Relaxed structures from a DFT study of these cases:
- bis(cyclopentadienyl)ruthenium adsorbed on a full inhibitor layer of butanal (bound by butanal → C4H7O* + ½ H2; 5.6 per nm²) on bare TiN(100)
- the reaction RuCp2 → C10H9Ru* + H* (by C-H scission, with the H going to the surface's N; RuCp2 = bis(cyclopentadienyl)ruthenium) at a full inhibitor layer of butanal (bound by butanal → C4H7O* + ½ H2; 5.6 per nm²) on bare TiN(100)
- the reaction RuCp2 → C10H9Ru* + H* (by C-H scission, on the surface's metal atoms; RuCp2 = bis(cyclopentadienyl)ruthenium) at a full inhibitor layer of butanal (bound by butanal → C4H7O* + ½ H2; 5.6 per nm²) on bare TiN(100)
- the reaction [C4H7O]* + RuCp2 → C5H5* + [C4H7O]Ru(C5H5)* (RuCp2 = bis(cyclopentadienyl)ruthenium) at a full inhibitor layer of butanal (bound by butanal → C4H7O* + ½ H2; 5.6 per nm²) on bare TiN(100)
- bis(cyclopentadienyl)ruthenium adsorbed on a full inhibitor layer of butanal (bound by butanal → C4H7O* + ½ H2; 5.6 per nm²), less one molecule per cell, on bare TiN(100)
- the reaction RuCp2 → C10H9Ru* + H* (by C-H scission, with the H going to the surface's N; RuCp2 = bis(cyclopentadienyl)ruthenium) at a full inhibitor layer of butanal (bound by butanal → C4H7O* + ½ H2; 5.6 per nm²), less one molecule per cell, on bare TiN(100)
- the reaction [C4H7O]* + RuCp2 → C5H5* + [C4H7O]Ru(C5H5)* (RuCp2 = bis(cyclopentadienyl)ruthenium) at a full inhibitor layer of butanal (bound by butanal → C4H7O* + ½ H2; 5.6 per nm²), less one molecule per cell, on bare TiN(100)

They can include metastable forms and reference structures, such as a clean host or a free molecule. Learned potentials proposed many of the starting structures, and made any amorphous part.

A slab (C46H73N80O9RuTi80), relaxed in r2SCAN+rVV10 with the first 80 atoms held:
289
Lattice="13.3585 0 0 0 13.3585 0 0 0 30" pbc="T T F"
N 0 0 6
N 6.679 0 6
Ti 4.676 0.668 6
Ti 11.355 0.668 6
N 2.672 1.336 6
N 9.351 1.336 6
Ti 0.668 2.004 6
Ti 7.347 2.004 6
N 5.343 2.672 6
N 12.023 2.672 6
Ti 3.34 3.34 6
Ti 10.019 3.34 6
N 1.336 4.008 6
N 8.015 4.008 6
Ti 6.011 4.676 6
Ti 12.691 4.676 6
N 4.008 5.343 6
N 10.687 5.343 6
Ti 2.004 6.011 6
Ti 8.683 6.011 6
N 0 6.679 6
N 6.679 6.679 6
Ti 4.676 7.347 6
Ti 11.355 7.347 6
N 2.672 8.015 6
N 9.351 8.015 6
Ti 0.668 8.683 6
Ti 7.347 8.683 6
N 5.343 9.351 6
N 12.023 9.351 6
Ti 3.34 10.019 6
Ti 10.019 10.019 6
N 1.336 10.687 6
N 8.015 10.687 6
Ti 6.011 11.355 6
Ti 12.691 11.355 6
N 4.008 12.023 6
N 10.687 12.023 6
Ti 2.004 12.691 6
Ti 8.683 12.691 6
Ti 0 0 8.112
Ti 6.679 0 8.112
N 4.676 0.668 8.112
N 11.355 0.668 8.112
Ti 2.672 1.336 8.112
Ti 9.351 1.336 8.112
N 0.668 2.004 8.112
N 7.347 2.004 8.112
Ti 5.343 2.672 8.112
Ti 12.023 2.672 8.112
N 3.34 3.34 8.112
N 10.019 3.34 8.112
Ti 1.336 4.008 8.112
Ti 8.015 4.008 8.112
N 6.011 4.676 8.112
N 12.691 4.676 8.112
Ti 4.008 5.343 8.112
Ti 10.687 5.343 8.112
N 2.004 6.011 8.112
N 8.683 6.011 8.112
Ti 0 6.679 8.112
Ti 6.679 6.679 8.112
N 4.676 7.347 8.112
N 11.355 7.347 8.112
Ti 2.672 8.015 8.112
Ti 9.351 8.015 8.112
N 0.668 8.683 8.112
N 7.347 8.683 8.112
Ti 5.343 9.351 8.112
Ti 12.023 9.351 8.112
N 3.34 10.019 8.112
N 10.019 10.019 8.112
Ti 1.336 10.687 8.112
Ti 8.015 10.687 8.112
N 6.011 11.355 8.112
N 12.691 11.355 8.112
Ti 4.008 12.023 8.112
Ti 10.687 12.023 8.112
N 2.004 12.691 8.112
N 8.683 12.691 8.112
Ti 4.666 0.64 10.22
Ti 11.369 0.669 10.224
N 2.674 1.338 10.225
N 9.358 1.333 10.243
Ti 0.667 1.988 10.222
Ti 7.366 2.02 10.205
N 5.341 2.663 10.234
N 12.024 2.676 10.243
Ti 3.334 3.364 10.22
Ti 10.01 3.359 10.219
Ti 6.015 4.67 10.225
Ti 12.678 4.688 10.23
Ti 2.028 6.004 10.244
Ti 8.718 6.005 10.222
N 6.689 6.685 10.244
Ti 4.664 7.356 10.219
Ti 11.343 7.351 10.239
Ti 0.643 8.678 10.238
Ti 7.356 8.715 10.223
Ti 3.37 10.036 10.217
Ti 10.029 9.994 10.23
N 1.337 10.679 10.238
Ti 6.008 11.332 10.214
Ti 12.684 11.357 10.231
N 10.683 12.018 10.239
Ti 1.986 12.69 10.221
Ti 8.678 12.669 10.221
N 6.68 13.356 10.234
N 1.329 4.007 10.26
N 8.015 4.013 10.265
N 4.019 5.349 10.258
N 10.694 5.349 10.269
N 0.003 6.677 10.258
N 2.664 8.024 10.25
N 9.346 8.013 10.273
N 5.348 9.347 10.265
N 12.022 9.347 10.278
N 8.021 10.688 10.268
N 4.006 12.024 10.261
N 13.356 13.355 10.263
Ti 6.673 0.003 12.207
Ti 2.659 1.318 12.206
Ti 5.346 2.678 12.236
Ti 12.054 2.673 12.237
Ti 6.665 6.672 12.22
Ti 1.327 10.691 12.219
Ti 10.69 12.035 12.222
N 4.676 0.68 12.339
N 11.348 0.676 12.336
Ti 9.34 1.333 12.298
N 0.675 1.992 12.328
N 7.327 1.978 12.279
N 3.35 3.326 12.299
N 10.049 3.344 12.26
Ti 1.361 4.018 12.334
N 6.037 4.67 12.339
N 12.693 4.665 12.328
N 2.029 6.021 12.336
N 8.661 5.998 12.292
Ti 0.012 6.651 12.266
N 4.686 7.34 12.291
N 11.361 7.337 12.324
Ti 2.687 8.023 12.288
N 7.321 8.689 12.289
N 3.329 10.035 12.283
N 10.022 10.032 12.324
N 6.009 11.368 12.305
N 12.689 11.353 12.325
N 1.991 12.691 12.304
N 8.686 12.707 12.316
Ti 8.004 4.003 12.446
Ti 4.019 5.345 12.393
N 0.675 8.682 12.36
Ti 9.349 8.02 12.489
Ti 5.352 9.349 12.475
Ti 8.015 10.702 12.545
Ti 4.001 12.026 12.499
Ti 13.349 0.004 12.568
Ti 10.681 5.335 12.588
Ti 12.033 9.341 12.582
H 2.5 3.563 14.282
O 8.217 3.567 14.326
O 9.053 7.977 14.312
O 5.081 9.306 14.343
O 4.243 5.291 14.446
O 10.534 5.332 14.403
O 11.962 9.335 14.424
O 7.921 10.869 14.384
O 3.869 12.159 14.373
O 13.297 13.274 14.405
H 4.19 2.679 14.538
H 3.247 7.403 14.485
C 9.141 2.685 14.644
H 1.638 6.119 14.712
H 7.498 6.694 14.749
H 3.322 0.74 14.799
H 7.991 0.91 14.81
C 8.987 1.341 14.808
H 10.147 3.095 14.778
C 1.678 3.882 14.912
C 1.116 5.22 14.977
C 3.003 8.342 14.991
H 6.135 11.713 14.956
H 11.06 0.849 15.098
C 5.102 4.522 15.137
C 8.019 7.614 15.065
C 3.982 9.275 15.062
H 9.971 12.828 15.08
H 0.875 8.53 15.213
C 3.46 13.091 15.223
H 6.301 1.626 15.265
C 4.837 3.151 15.277
H 0.112 11.434 15.299
C 7.143 11.456 15.295
C 10.074 0.508 15.425
C 0.669 2.997 15.429
H 0.754 1.921 15.461
H 6.005 4.998 15.516
C 11.332 9.675 15.548
H 10.641 10.518 15.457
C 13.312 12.499 15.49
C 13.24 5.135 15.584
C 10.327 5.786 15.64
H 10.446 6.864 15.742
H 3.879 10.121 15.74
C 12.953 3.762 15.843
C 1.765 8.388 15.843
H 12.628 5.977 15.866
C 5.751 2.207 16.017
C 7.639 8.268 16.165
H 12.057 3.39 16.318
H 1.622 7.413 16.312
Ru 3.391 4.511 16.381
H 8.217 9.143 16.442
H 5.147 1.467 16.546
H 7.354 3.605 16.498
H 1.791 10.461 16.498
C 3.242 12.906 16.532
H 9.925 3.961 16.614
H 5.926 7.073 16.577
C 7.522 11.689 16.559
C 10.048 5.033 16.711
C 11.498 9.043 16.717
C 13.145 12.967 16.734
H 12.174 8.19 16.752
H 12.965 0.674 16.858
H 5.736 8.78 16.9
C 1.773 9.457 16.923
H 8.52 11.384 16.868
H 3.391 11.911 16.945
C 9.997 0.536 16.95
H 3.034 1.609 17.032
C 6.753 2.832 16.977
C 6.445 7.946 16.989
H 5.688 12.598 17.105
H 8.977 0.372 17.293
H 10.33 1.506 17.333
H 7.443 2.07 17.342
H 10.633 13.121 17.38
C 2.827 0.628 17.475
H 0.875 9.376 17.534
H 1.741 0.602 17.618
H 3.577 7.153 17.605
H 2.644 9.36 17.58
C 6.628 12.306 17.581
H 1.187 5.873 17.734
H 6.265 3.269 17.846
H 12.814 11.156 17.8
C 2.16 5.446 17.915
C 3.416 6.117 17.866
H 9.814 8.858 18.02
C 10.767 9.402 17.975
H 10.501 10.465 17.959
C 13.282 12.129 17.969
H 7.075 13.231 17.972
C 9.98 5.589 18.098
H 9.676 6.641 18.06
H 0.986 11.911 18.145
C 2.419 4.067 18.227
C 4.443 5.177 18.179
H 5.5 5.384 18.216
H 1.676 3.287 18.301
C 3.824 3.909 18.399
H 5.794 10.495 18.443
H 10.985 5.58 18.546
C 6.778 7.748 18.468
H 4.327 2.988 18.641
H 8.033 4.773 18.606
H 7.386 6.855 18.619
C 3.492 0.49 18.844
H 4.575 0.626 18.784
H 7.347 8.599 18.847
C 6.347 11.38 18.766
C 9.048 4.791 19.004
H 9.382 3.753 19.079
H 5.876 7.656 19.077
C 11.558 9.073 19.239
H 7.279 11.039 19.224
C 12.727 12.782 19.231
H 11.645 12.913 19.188
H 11.8 8.007 19.269
H 12.498 9.626 19.284
H 3.313 12.851 19.256
H 13.17 0.412 19.382
H 5.763 11.887 19.536
H 3.094 1.216 19.556
H 9.013 5.207 20.013
H 10.985 9.311 20.136
H 12.955 12.179 20.111
